Relaxed surfaces of Hf3ZrO8 (P2)

Miller indices refer to the conventional cell with roughly a = 4.9 Å, b = 5.7 Å, c = 5.2 Å, beta = 90.1°. A slab's termination, or an adsorbate's site, needn't be the most stable one. Unless it was free, the lattice is the bulk crystal's, which may come from another functional.

A (010) slab (6 Hf, 16 O and 2 Zr atoms), relaxed in r2SCAN with the first 12 atoms held:
24
Lattice="4.9243 0 0 0.0243 5.2267 0 0 0 25.2566" pbc="T T F"
O 3.812 0.911 10.373
O 1.137 4.316 10.373
Hf 0.012 2.613 10.797
Hf 2.462 0 11.605
O 1.358 1.708 12.018
O 3.59 3.519 12.018
O 3.578 0.892 13.239
O 1.37 4.335 13.239
Zr 2.474 2.613 13.681
Hf 0 0 14.481
O 1.106 1.702 14.897
O 3.843 3.525 14.897
O 3.682 1.127 7.516
O 1.267 4.1 7.516
Zr 2.474 2.613 8.133
Hf 0 0 8.633
O 1.125 1.645 9.188
O 3.823 3.582 9.188
O 3.789 0.973 16.084
O 1.159 4.253 16.084
Hf 0.012 2.613 16.643
Hf 2.462 0 17.133
O 1.257 1.472 17.748
O 3.692 3.755 17.748

A (10-1) slab (18 Hf, 48 O and 6 Zr atoms), relaxed in r2SCAN:
72
Lattice="7.1977 0 0 0 11.4778 0 0 0 25.7274" pbc="T T F"
O 6.918 7.635 7.366
O 4.594 9.459 7.536
O 3.555 0.524 7.94
O 3.867 3.894 7.969
Hf 6.541 9.438 8.047
O 0.878 11.015 7.998
Hf 3.008 10.161 8.411
O 1.793 5.755 8.668
Hf 3.792 2.159 8.894
Zr 0.094 6.649 9.043
O 1.59 8.695 9.013
O 1.739 2.343 9.235
Hf 3.644 5.45 9.158
Zr 0.165 0.994 9.296
O 5.843 2.375 9.485
O 5.743 5.383 9.535
O 6.005 10.986 9.545
O 6.143 8.361 9.689
O 3.549 9.878 10.367
O 3.597 4.058 10.613
O 3.471 6.986 10.793
O 3.574 1.46 10.927
Hf 5.696 3.804 11.034
Hf 1.965 8.545 11.008
Hf 5.545 9.687 11.046
O 0.715 6.935 11.157
O 0.656 1.215 11.299
Hf 2.001 2.828 11.254
O 0.467 4.144 11.324
O 0.478 9.867 11.546
O 5.582 5.403 12.411
O 5.465 8.267 12.537
O 5.586 11.139 12.553
O 5.427 2.626 12.68
Hf 0.41 5.724 12.761
Zr 4.006 6.714 12.758
Zr 4.034 0.975 12.929
Hf 0.432 11.463 12.926
O 2.613 8.365 13.006
O 2.575 2.528 13.149
O 2.454 5.4 13.134
O 2.458 11.141 13.276
O 0.364 4.128 14.14
O 0.186 6.954 14.388
Hf 6.039 8.567 14.432
O 0.375 9.883 14.363
O 0.127 1.197 14.53
Hf 2.494 3.948 14.641
Hf 6.074 2.806 14.678
Hf 2.344 9.543 14.653
O 4.466 7.198 14.76
O 4.568 1.248 14.893
O 4.442 9.797 15.074
O 4.491 4.139 15.319
O 1.897 2.622 15.998
O 2.034 5.248 16.141
O 2.197 8.114 16.202
O 2.296 11.121 16.151
Zr 0.676 6.733 16.391
O 6.301 8.082 16.451
Hf 4.395 11.188 16.529
Zr 0.748 0.91 16.643
O 6.45 2.956 16.674
Hf 4.248 7.898 16.793
O 6.247 0.016 17.019
Hf 5.031 4.422 17.276
Hf 1.498 3.699 17.64
O 7.161 5.276 17.689
O 4.485 6.263 17.747
O 4.173 9.633 17.718
O 3.446 3.72 18.15
O 1.122 1.896 18.32

A (010) slab (6 Hf, 16 O and 2 Zr atoms), relaxed in r2SCAN with the first 12 atoms held:
24
Lattice="4.9243 0 0 0.0243 5.2267 0 0 0 25.2631" pbc="T T F"
O 3.578 0.892 10.366
O 1.37 4.335 10.366
Zr 2.474 2.613 10.809
Hf 0 0 11.608
O 1.106 1.702 12.024
O 3.843 3.525 12.024
O 3.812 0.911 13.239
O 1.137 4.316 13.239
Hf 0.012 2.613 13.664
Hf 2.462 0 14.471
O 1.358 1.708 14.884
O 3.59 3.519 14.884
O 3.716 1.138 7.516
O 1.232 4.089 7.516
Hf 0.012 2.613 8.114
Hf 2.462 0 8.617
O 1.331 1.649 9.176
O 3.617 3.578 9.176
O 3.598 0.952 16.079
O 1.351 4.274 16.079
Zr 2.474 2.613 16.661
Hf 0 0 17.136
O 1.206 1.47 17.76
O 3.742 3.757 17.76

A (111) slab (12 Hf, 32 O and 4 Zr atoms), relaxed in r2SCAN with the first 20 atoms held:
48
Lattice="7.1643 0 0 3.3679 6.7706 0 0 0 26.6098" pbc="T T F"
O 4.939 5.921 11.02
Hf 5.266 2.701 11.563
Zr 6.95 6.099 11.57
O 8.961 5.526 11.651
O 6.847 3.928 11.903
Hf 7.164 0.006 11.995
Hf 1.684 3.385 11.991
O 3.685 3.543 12.518
O 1.426 1.488 12.7
O 5.739 1.288 13.02
O 6.679 6.268 13.59
O 3.853 6.083 13.886
O 8.736 4.015 14.066
Hf 1.898 0.795 14.608
Zr 3.582 4.192 14.615
O 5.593 3.62 14.696
O 3.479 2.022 14.948
Hf 5.48 1.479 15.036
Hf 7.164 4.87 15.04
O 7.481 1.637 15.563
O 2.94 3.323 7.601
O 7.293 3.115 7.841
O 5.049 1.063 7.945
O 1.826 0.593 8.444
Zr 6.912 1.302 8.545
Hf 8.693 4.359 8.55
O 3.074 5.84 8.72
Hf 3.464 1.856 8.793
Hf 5.024 5.339 9.089
O 7.042 5.444 9.445
O 4.83 3.397 9.677
O 1.969 3.138 10.028
O 6.725 1.411 10.558
O 3.88 1.191 10.832
O 8.556 6.373 15.762
O 5.685 6.137 16.052
O 3.281 4.409 16.586
O 7.6 4.168 16.914
O 5.383 2.098 17.148
Zr 7.402 2.243 17.542
Hf 8.953 5.704 17.803
O 2.192 1.683 17.868
Hf 5.498 6.271 18.033
Hf 3.736 3.2 18.061
O 7.244 0.169 18.168
O 7.361 6.479 18.642
O 5.132 4.446 18.737
O 2.286 4.202 18.989

A (11-1) slab (12 Hf, 32 O and 4 Zr atoms), relaxed in r2SCAN with the first 20 atoms held:
48
Lattice="7.1977 0 0 -3.3856 6.7618 0 0 0 26.5948" pbc="T T F"
O 0.103 0.631 11.042
O 3.282 0.257 11.642
Hf 5.292 0.805 11.567
Zr 3.599 4.198 11.574
O 1.996 5.424 11.906
Hf 1.693 1.49 11.994
Hf 0 4.877 11.997
O -1.996 5.036 12.528
O 0.278 2.981 12.69
O 3.108 2.773 13.025
O 5.56 0.994 13.57
O 1.211 0.796 13.889
O 0.103 5.502 14.077
Zr -0.213 2.307 14.609
Hf -1.906 5.676 14.601
O 3.282 5.128 14.677
O 5.382 3.533 14.941
Hf 3.386 2.986 15.032
Hf 1.693 6.361 15.028
O 1.39 3.145 15.563
O -1.26 4.778 7.604
O 1.568 4.555 7.866
O 3.812 2.533 7.983
O -0.136 2.083 8.462
Zr 0.164 5.811 8.527
Hf 1.942 2.732 8.567
O 1.962 0.564 8.704
Hf 5.404 3.321 8.819
Hf 0.019 0.057 9.105
O 5.213 0.167 9.467
O 4.052 4.88 9.679
O -0.305 4.61 10.042
O 2.127 2.887 10.544
O 4.993 2.665 10.853
O 3.704 1.118 15.743
O 6.551 0.869 16.049
O -1.612 5.925 16.557
O 1.26 5.659 16.91
O 3.477 3.608 17.15
Hf 1.454 3.735 17.498
Zr 3.291 0.466 17.819
O -0.505 3.224 17.826
Hf -0.439 1.027 18.026
Hf -2.067 4.718 18.027
O 1.596 1.713 18.169
O 4.899 1.237 18.652
O 3.747 5.971 18.72
O -0.635 5.736 18.983

A (110) slab (9 Hf, 24 O and 3 Zr atoms), relaxed in r2SCAN with the first 16 atoms held:
36
Lattice="5.2267 0 0 -0.0229 7.5619 0 0 0 25.323" pbc="T T F"
O 4.318 1.39 10.349
O 0.883 5.177 10.347
O 1.684 2.812 11.237
O 3.489 6.577 11.241
Zr 2.602 1.002 11.481
Hf 2.59 4.772 11.471
O 4.298 3.722 12.042
O 0.863 7.504 12.037
O 3.52 1.036 13.308
O 1.692 4.818 13.291
Hf 0 0.005 13.87
Hf -0.011 3.781 13.866
O 0.906 1.97 14.084
O 4.318 5.745 14.086
O 3.512 3.371 14.978
O 1.684 7.168 14.974
O 2.866 1.934 7.111
O 2.288 5.739 7.111
Hf 2.741 0.037 7.783
Zr 2.44 3.821 7.768
O 0.668 3.302 8.294
O 4.485 7.088 8.301
O 1.786 0.336 9.515
O 3.407 4.13 9.528
Hf 5.184 3.228 10.134
Hf -0.018 6.997 10.13
Hf 2.627 1.555 15.198
Zr 2.588 5.344 15.211
O 4.41 0.64 15.82
O 0.786 4.419 15.818
O 1.908 1.446 17.03
O 3.297 5.203 17.052
Hf 0.145 0.933 17.552
Hf 5.074 4.707 17.559
O 4.946 2.802 18.216
O 0.265 6.586 18.202

A (021) slab (15 Hf, 40 O and 5 Zr atoms), relaxed in r2SCAN with the first 24 atoms held:
60
Lattice="4.9243 0 0 0.0486 11.9251 0 0 0 26.9042" pbc="T T F"
Zr 2.474 2.672 11.231
Hf 0.036 8.642 11.219
O 1.37 4.394 11.672
O 1.161 10.338 11.666
O 1.106 1.288 11.858
O 1.383 7.261 11.853
O 3.812 0.011 12.543
O 3.603 5.958 12.531
O 3.843 2.887 12.736
O 3.615 8.848 12.724
Hf 0.024 4.578 13.19
Hf 2.511 10.544 13.184
Hf 0.012 1.298 13.734
Zr 2.499 7.254 13.747
O 1.137 2.995 14.181
O 1.395 8.976 14.187
O 1.13 5.87 14.374
O 1.407 11.843 14.368
O 3.627 10.54 15.046
O 3.836 4.592 15.058
O 3.59 1.505 15.239
O 3.867 7.468 15.251
Hf 2.486 3.201 15.7
Hf 0.049 9.16 15.706
O 4.193 5.572 7.525
O 3.245 11.54 7.505
O 3.924 2.654 7.583
O 3.518 8.609 7.56
Hf 2.652 1.341 8.275
Hf 4.767 7.285 8.283
Hf 4.825 4.063 8.647
Zr 2.618 10.023 8.627
O 1.205 5.764 9.148
O 1.322 11.758 9.147
O 1.428 2.746 9.252
O 1.075 8.687 9.262
O 3.587 1.33 10.048
O 3.831 7.306 10.058
O 3.616 4.257 10.219
O 3.843 10.217 10.224
Hf 2.431 5.921 10.668
Hf 0.104 11.871 10.672
Hf 4.906 5.914 16.24
Zr 2.582 11.878 16.25
O 1.341 1.643 16.688
O 1.182 7.584 16.691
O 1.376 4.542 16.86
O 1.161 10.493 16.864
O 3.532 3.13 17.644
O 3.92 9.116 17.657
O 3.758 0.123 17.779
O 3.688 6.09 17.766
Hf 2.408 7.775 18.249
Hf 0.129 1.811 18.253
Hf 0.251 10.503 18.648
Zr 2.3 4.541 18.68
O 1.006 3.227 19.344
O 1.507 9.178 19.333
O 0.792 0.301 19.37
O 1.762 6.277 19.404

A (120) slab (15 Hf, 40 O and 5 Zr atoms), relaxed in r2SCAN with the first 20 atoms held:
60
Lattice="5.2267 0 0 -0.0458 11.3985 0 0 0 27.4606" pbc="T T F"
Hf -0.011 3.572 11.606
Hf 2.613 1.038 12.148
O 4.275 11.258 12.344
O 3.512 2.819 12.523
O 4.318 5.356 12.458
O 3.497 8.306 12.658
Hf -0.023 7.148 12.852
Zr 2.602 4.618 13.401
O 0.886 3.434 13.578
O 0.883 8.933 13.698
O 1.684 6.408 13.764
O 1.714 0.486 13.883
Hf -0.034 10.716 14.086
Hf 2.59 8.182 14.628
O 4.298 7.003 14.823
O 4.341 1.101 14.938
O 3.489 9.963 15.002
O 3.52 4.051 15.138
Hf 0 2.893 15.331
Zr 2.625 0.363 15.88
O 3.778 2.615 7.539
O 3.352 5.559 7.815
Hf 4.736 4.24 8.086
O 1.031 0.674 8.589
O 0.656 6.221 8.612
O 1.367 3.724 8.797
Zr 2.427 2.006 8.878
O 1.272 9.339 9.24
Hf 5.134 7.936 9.327
Hf 2.327 5.515 9.535
O 4.049 9.714 9.84
O 3.996 4.051 9.921
O 3.33 7.219 10.045
O 3.637 1.114 10.211
Hf 0.075 11.313 10.178
Zr 2.498 8.998 10.916
O 1.063 1.885 11.017
O 0.8 7.616 11.074
O 1.614 4.794 11.39
O 1.578 10.731 11.441
O 0.993 4.611 16.017
O 0.959 10.517 16.062
O 1.772 7.7 16.407
O 1.522 2.049 16.48
Hf 0.093 6.35 16.535
O 4.194 2.792 17.264
Hf 2.498 4.035 17.299
O 4.504 8.091 17.431
O 3.858 11.264 17.549
O 3.798 5.599 17.609
Hf 0.273 9.805 17.934
O 1.346 5.954 18.216
Zr 2.694 7.372 18.186
Hf 0.229 1.911 18.542
O 1.306 0.211 18.621
O 1.583 3.254 18.88
O 1.942 9.114 18.867
Hf 3.107 11.103 19.38
O 4.477 9.768 19.655
O 4.136 1.317 19.905
